Relaxed crystal structures

Sr2CuNS (P4/mmm), relaxed in r2SCAN:
{"group": "P4/mmm", "cell": {"a": 5.225, "c": 3.724}, "sites": [["N", "1a", 0, 0, 0], ["Cu", "1b", 0, 0, 0.5], ["Sr", "2f", 0, 0.5, 0], ["S", "1d", 0.5, 0.5, 0.5]]}

Sr3Cu2(CN2)N2 (P-4m2), relaxed in r2SCAN:
{"group": "P-4m2", "cell": {"a": 3.658, "c": 12.314}, "sites": [["Sr", "1a", 0, 0, 0], ["Sr", "2e", 0, 0, 0.3083], ["Cu", "2f", 0.5, 0.5, 0.1446], ["N", "2g", 0, 0.5, 0.1585], ["N", "2f", 0.5, 0.5, 0.3997], ["C", "1c", 0.5, 0.5, 0.5]]}

Ca3Cu2(CN2)N2 (P-4m2), relaxed in r2SCAN:
{"group": "P-4m2", "cell": {"a": 3.555, "c": 11.579}, "sites": [["Ca", "1a", 0, 0, 0], ["Ca", "2e", 0, 0, 0.3008], ["Cu", "2f", 0.5, 0.5, 0.1333], ["N", "2g", 0, 0.5, 0.156], ["N", "2f", 0.5, 0.5, 0.3933], ["C", "1c", 0.5, 0.5, 0.5]]}

LiCuCN2 (Pccm), relaxed in r2SCAN:
{"group": "Pccm", "cell": {"a": 4.27, "b": 5.073, "c": 5.851}, "sites": [["Li", "2e", 0, 0, 0.25], ["C", "2d", 0.5, 0, 0], ["Cu", "2b", 0.5, 0.5, 0], ["N", "4q", 0.2964, 0.1724, 0]]}

Ba3Cu2(CN2)N2 (P-4m2), relaxed in r2SCAN:
{"group": "P-4m2", "cell": {"a": 3.768, "c": 13.085}, "sites": [["Ba", "1a", 0, 0, 0], ["Ba", "2e", 0, 0, 0.3147], ["Cu", "2f", 0.5, 0.5, 0.1517], ["N", "2g", 0, 0.5, 0.1605], ["N", "2f", 0.5, 0.5, 0.4058], ["C", "1c", 0.5, 0.5, 0.5]]}

Sr3Cu2(CN2)N2 (C2), relaxed in r2SCAN:
{"group": "C2", "cell": {"a": 5.189, "b": 5.186, "c": 12.045, "beta": 94.27}, "sites": [["Sr", "2a", 0, 0, 0], ["Sr", "4c", 0.0546, 0.9993, 0.3154], ["Cu", "4c", 0.0253, 0.4995, 0.1484], ["C", "2b", 0, 0.5034, 0.5], ["N", "4c", 0.0915, 0.5025, 0.4084], ["N", "4c", 0.2215, 0.7502, 0.8381]]}

Ca4Cu2P3I (P-3m1), relaxed in r2SCAN:
{"group": "P-3m1", "cell": {"a": 4.139, "c": 15.195}, "sites": [["I", "1a", 0, 0, 0], ["Ca", "2d", "1/3", "2/3", 0.1547], ["Cu", "2c", 0, 0, 0.2758], ["P", "2d", "1/3", "2/3", 0.7425], ["Ca", "2d", "1/3", "2/3", 0.4053], ["P", "1b", 0, 0, 0.5]]}

Ca2CuPS (P63/mmc), relaxed in r2SCAN:
{"group": "P6_3/mmc", "cell": {"a": 4.016, "c": 14.476}, "sites": [["S", "2a", 0, 0, 0], ["Ca", "4f", "1/3", "2/3", 0.1138], ["Cu", "2b", 0, 0, 0.25], ["P", "2d", "1/3", "2/3", 0.75]]}
